Relaxed structures from a DFT study of B on Si's site next to Hf on Si's site in Si3N4 (P63/m)

They can include metastable forms, forms that only their symmetry keeps from distorting, and reference structures, such as a clean host or a free molecule. Many lattices were held, and may come from another functional. Learned potentials proposed many of the starting structures, and made any amorphous part.

A supercell with the defect (1 B, 1 Hf, 48 N and 34 Si atoms, charge -1), relaxed in r2SCAN:
84
Lattice="3.8027 -6.5865 -5.8122 3.8027 6.5865 -5.8122 7.6055 0 5.8122" pbc="T T T"
N 6.274 -1.957 -9.474
N 6.587 2.145 -9.536
Si 10.027 -1.143 -8.075
Si 7.381 2.63 -8.093
Si 5.407 -1.537 -8.022
N 6.451 2.098 -6.802
Si 7.82 -2.665 -6.553
N 6.239 -1.944 -6.55
N 10.011 -0.212 -6.585
Si 5.098 1.11 -6.606
Si 9.819 1.515 -6.556
N 5.197 -4.567 -5.102
Si 3.607 -3.906 -5.125
N 3.806 -2.186 -5.086
N 8.62 -2.158 -5.091
N 11.422 -2.182 -5.081
Si 5.4 -1.507 -5.088
Si 13.016 -1.51 -5.098
Si 10.031 -1.142 -5.112
N 5.207 0.225 -5.087
N 12.794 0.208 -5.114
N 9.027 1.95 -5.099
Hf 7.174 2.849 -5.1
N 5.006 4.321 -5.093
N 7.581 4.771 -5.091
B 6.287 5.56 -5.09
Si 6.015 -5.099 -3.667
Si 12.772 1.153 -3.663
Si 4.074 3.907 -3.668
N 6.148 6.364 -3.733
N 7.601 -4.376 -3.637
N 10.387 -4.36 -3.595
Si 7.809 -2.658 -3.632
N 6.224 -1.946 -3.621
N 2.399 -0.216 -3.593
N 9.999 -0.209 -3.638
Si 5.107 1.113 -3.569
Si 9.812 1.52 -3.64
N 3.769 2.193 -3.638
N 11.407 2.207 -3.622
N 6.453 2.12 -3.385
N 5.182 -4.626 -2.211
Si 11.212 -3.908 -2.165
N 3.784 -2.24 -2.168
N 8.622 -2.158 -2.176
N 11.42 -2.201 -2.173
Si 5.368 -1.546 -2.152
Si 10.038 -1.153 -2.18
N 12.731 0.16 -2.241
N 8.968 1.963 -2.17
N 4.827 4.415 -2.19
N 7.617 4.392 -2.195
Si 9.212 5.076 -2.182
Si 2.415 -1.157 -2.1
N 5.127 0.163 -2.12
Si 7.383 2.679 -2.1
Si 8.982 -5.42 -0.741
N 7.61 -4.376 -0.749
N 10.388 -4.406 -0.74
Si 7.809 -2.66 -0.721
N 6.228 -1.953 -0.705
N 10.002 -0.207 -0.713
Si 5.192 1.187 -0.711
Si 2.215 1.482 -0.711
Si 9.791 1.519 -0.714
N 3.8 2.205 -0.736
N 6.584 2.215 -0.663
N 11.368 2.194 -0.719
Si 11.67 3.91 -0.702
N 10.069 4.633 -0.723
N 2.336 -0.227 -0.639
N 8.623 -2.169 0.733
Si 5.4 -1.4 0.736
N 5.345 0.31 0.747
N 8.958 1.952 0.747
Si 10.026 -1.153 0.752
Si 7.394 2.692 0.769
Si 7.81 -2.663 2.188
N 6.233 -1.945 2.173
Si 5.197 1.199 2.193
Si 9.801 1.509 2.195
N 8.619 -2.174 3.634
N 5.216 0.217 3.625
N 8.982 1.963 3.646

A supercell with the defect (1 B, 1 Hf, 48 N and 34 Si atoms, charge -1), relaxed in HSE06:
84
Lattice="3.8027 -6.5865 -5.8122 3.8027 6.5865 -5.8122 7.6055 0 5.8122" pbc="T T T"
N 6.274 -1.959 -9.474
N 6.585 2.147 -9.535
Si 10.029 -1.143 -8.076
Si 7.379 2.632 -8.094
Si 5.407 -1.538 -8.022
N 6.448 2.104 -6.799
Si 7.821 -2.667 -6.552
N 6.239 -1.945 -6.55
N 10.013 -0.212 -6.586
Si 5.096 1.111 -6.604
Si 9.821 1.515 -6.556
N 5.195 -4.569 -5.1
Si 3.606 -3.905 -5.125
N 3.807 -2.185 -5.088
N 8.621 -2.159 -5.09
N 11.423 -2.182 -5.081
Si 5.401 -1.508 -5.089
Si 13.017 -1.511 -5.098
Si 10.033 -1.142 -5.112
N 5.208 0.225 -5.086
N 12.796 0.208 -5.112
N 9.028 1.948 -5.098
Hf 7.181 2.845 -5.1
N 5.007 4.333 -5.092
N 7.574 4.764 -5.093
B 6.27 5.549 -5.091
Si 6.014 -5.102 -3.666
Si 12.772 1.153 -3.662
Si 4.076 3.909 -3.667
N 6.147 6.361 -3.734
N 7.601 -4.377 -3.636
N 10.388 -4.362 -3.596
Si 7.81 -2.66 -3.631
N 6.225 -1.947 -3.623
N 2.401 -0.214 -3.594
N 10.001 -0.209 -3.639
Si 5.106 1.114 -3.569
Si 9.814 1.52 -3.639
N 3.77 2.196 -3.64
N 11.407 2.208 -3.62
N 6.451 2.127 -3.388
N 5.181 -4.627 -2.21
Si 11.211 -3.908 -2.165
N 3.785 -2.24 -2.172
N 8.622 -2.158 -2.175
N 11.42 -2.202 -2.174
Si 5.368 -1.547 -2.154
Si 10.04 -1.153 -2.18
N 12.732 0.16 -2.238
N 8.968 1.964 -2.17
N 4.827 4.415 -2.188
N 7.618 4.392 -2.193
Si 9.212 5.075 -2.183
Si 2.417 -1.156 -2.101
N 5.131 0.164 -2.122
Si 7.382 2.68 -2.1
Si 8.982 -5.421 -0.74
N 7.611 -4.375 -0.748
N 10.388 -4.406 -0.74
Si 7.809 -2.659 -0.721
N 6.226 -1.954 -0.706
N 10.004 -0.206 -0.714
Si 5.191 1.186 -0.712
Si 2.214 1.479 -0.709
Si 9.791 1.521 -0.714
N 3.799 2.203 -0.736
N 6.584 2.213 -0.664
N 11.369 2.198 -0.716
Si 11.672 3.913 -0.703
N 10.069 4.633 -0.724
N 2.333 -0.231 -0.637
N 8.623 -2.167 0.733
Si 5.394 -1.402 0.734
N 5.342 0.309 0.746
N 8.959 1.954 0.747
Si 10.028 -1.151 0.751
Si 7.393 2.692 0.768
Si 7.81 -2.662 2.187
N 6.231 -1.946 2.171
Si 5.195 1.197 2.193
Si 9.802 1.512 2.196
N 8.619 -2.172 3.633
N 5.216 0.216 3.626
N 8.982 1.963 3.648

A supercell with the defect (1 B, 1 Hf, 48 N and 34 Si atoms, charge -1), relaxed in PBEsol:
84
Lattice="3.8027 -6.5865 -5.8122 3.8027 6.5865 -5.8122 7.6055 0 5.8122" pbc="T T T"
N 6.289 -1.964 -9.475
N 6.574 2.14 -9.538
Si 10.036 -1.128 -8.076
Si 7.368 2.632 -8.096
Si 5.416 -1.553 -8.022
N 6.438 2.095 -6.801
Si 7.837 -2.672 -6.552
N 6.252 -1.952 -6.551
N 10.013 -0.196 -6.586
Si 5.087 1.095 -6.603
Si 9.81 1.533 -6.556
N 5.191 -4.553 -5.102
Si 3.593 -3.904 -5.126
N 3.808 -2.186 -5.087
N 8.635 -2.158 -5.09
N 11.423 -2.181 -5.079
Si 5.409 -1.523 -5.089
Si 13.022 -1.523 -5.098
Si 10.041 -1.128 -5.113
N 5.204 0.211 -5.087
N 12.786 0.196 -5.113
N 9.008 1.968 -5.099
Hf 7.154 2.851 -5.101
N 5.034 4.337 -5.093
N 7.571 4.769 -5.092
B 6.264 5.548 -5.09
Si 6.009 -5.094 -3.67
Si 12.761 1.142 -3.662
Si 4.094 3.908 -3.668
N 6.141 6.366 -3.742
N 7.6 -4.38 -3.637
N 10.371 -4.359 -3.593
Si 7.827 -2.663 -3.631
N 6.237 -1.955 -3.621
N 2.411 -0.201 -3.59
N 10.001 -0.193 -3.64
Si 5.097 1.098 -3.571
Si 9.803 1.538 -3.64
N 3.773 2.198 -3.645
N 11.405 2.208 -3.621
N 6.442 2.119 -3.387
N 5.175 -4.616 -2.214
Si 11.198 -3.906 -2.163
N 3.784 -2.241 -2.171
N 8.637 -2.153 -2.175
N 11.422 -2.201 -2.172
Si 5.374 -1.564 -2.153
Si 10.051 -1.138 -2.18
N 12.722 0.146 -2.241
N 8.96 1.976 -2.169
N 4.843 4.416 -2.188
N 7.618 4.396 -2.191
Si 9.219 5.061 -2.181
Si 2.428 -1.143 -2.098
N 5.12 0.148 -2.121
Si 7.37 2.686 -2.1
Si 8.97 -5.432 -0.74
N 7.608 -4.374 -0.747
N 10.373 -4.41 -0.739
Si 7.825 -2.66 -0.721
N 6.234 -1.966 -0.704
N 10.012 -0.191 -0.712
Si 5.185 1.172 -0.712
Si 2.21 1.487 -0.71
Si 9.787 1.536 -0.713
N 3.799 2.2 -0.739
N 6.569 2.216 -0.663
N 11.371 2.201 -0.713
Si 11.69 3.912 -0.704
N 10.082 4.626 -0.722
N 2.33 -0.226 -0.629
N 8.637 -2.162 0.733
Si 5.398 -1.42 0.736
N 5.354 0.295 0.746
N 8.948 1.962 0.748
Si 10.039 -1.138 0.753
Si 7.377 2.695 0.771
Si 7.824 -2.664 2.186
N 6.239 -1.959 2.172
Si 5.188 1.184 2.192
Si 9.798 1.526 2.195
N 8.634 -2.169 3.63
N 5.211 0.203 3.625
N 8.976 1.973 3.648

A supercell with the defect (1 B, 1 Hf, 48 N and 34 Si atoms, charge -1), relaxed in RPBE:
84
Lattice="3.8027 -6.5865 -5.8122 3.8027 6.5865 -5.8122 7.6055 0 5.8122" pbc="T T T"
N 9.933 -0.219 -9.552
N 6.29 -1.958 -9.475
N 6.579 2.134 -9.538
Si 10.033 -1.129 -8.077
Si 7.371 2.627 -8.096
Si 5.416 -1.55 -8.022
N 6.448 2.08 -6.803
Si 7.835 -2.67 -6.552
N 6.252 -1.946 -6.551
N 10.01 -0.199 -6.586
Si 5.088 1.094 -6.604
Si 9.812 1.529 -6.555
N 5.193 -4.553 -5.102
Si 3.596 -3.905 -5.126
N 3.808 -2.186 -5.085
N 8.63 -2.154 -5.09
N 11.423 -2.18 -5.08
Si 5.409 -1.52 -5.088
Si 13.023 -1.52 -5.098
Si 10.038 -1.13 -5.112
N 5.208 0.212 -5.086
N 12.789 0.197 -5.114
N 9.012 1.962 -5.099
Hf 7.157 2.855 -5.101
N 5.029 4.337 -5.093
N 7.574 4.781 -5.092
B 6.263 5.555 -5.091
Si 6.009 -5.093 -3.669
Si 12.763 1.142 -3.663
Si 4.09 3.909 -3.668
N 7.601 -4.379 -3.638
N 10.375 -4.359 -3.592
Si 7.824 -2.661 -3.631
N 6.236 -1.95 -3.619
N 2.405 -0.204 -3.591
N 9.996 -0.196 -3.639
Si 5.099 1.097 -3.569
Si 9.804 1.534 -3.64
N 3.773 2.197 -3.644
N 11.406 2.207 -3.621
N 6.451 2.105 -3.385
N 5.177 -4.618 -2.212
Si 11.201 -3.907 -2.163
N 3.782 -2.244 -2.168
N 8.632 -2.15 -2.175
N 11.422 -2.201 -2.171
Si 5.373 -1.563 -2.151
Si 10.048 -1.14 -2.18
N 12.721 0.147 -2.242
N 8.961 1.972 -2.169
N 4.838 4.418 -2.188
N 7.617 4.394 -2.196
Si 9.219 5.063 -2.183
Si 2.424 -1.145 -2.099
N 5.118 0.148 -2.118
Si 7.373 2.682 -2.099
Si 8.973 -5.431 -0.741
N 7.61 -4.375 -0.748
N 10.379 -4.413 -0.739
Si 7.823 -2.659 -0.721
N 6.235 -1.963 -0.704
N 10.007 -0.194 -0.712
Si 5.188 1.174 -0.712
Si 2.209 1.487 -0.71
Si 9.787 1.533 -0.713
N 3.799 2.2 -0.737
N 6.572 2.215 -0.663
N 11.371 2.2 -0.713
Si 11.686 3.914 -0.703
N 10.082 4.631 -0.723
N 2.319 -0.224 -0.632
N 8.634 -2.161 0.733
Si 5.402 -1.413 0.736
N 5.367 0.3 0.747
N 8.948 1.957 0.747
Si 10.035 -1.14 0.753
Si 7.38 2.694 0.771
Si 7.822 -2.663 2.186
N 6.239 -1.956 2.172
Si 5.192 1.187 2.193
Si 9.798 1.522 2.195
N 8.63 -2.168 3.63
N 5.215 0.205 3.624
N 8.976 1.971 3.647
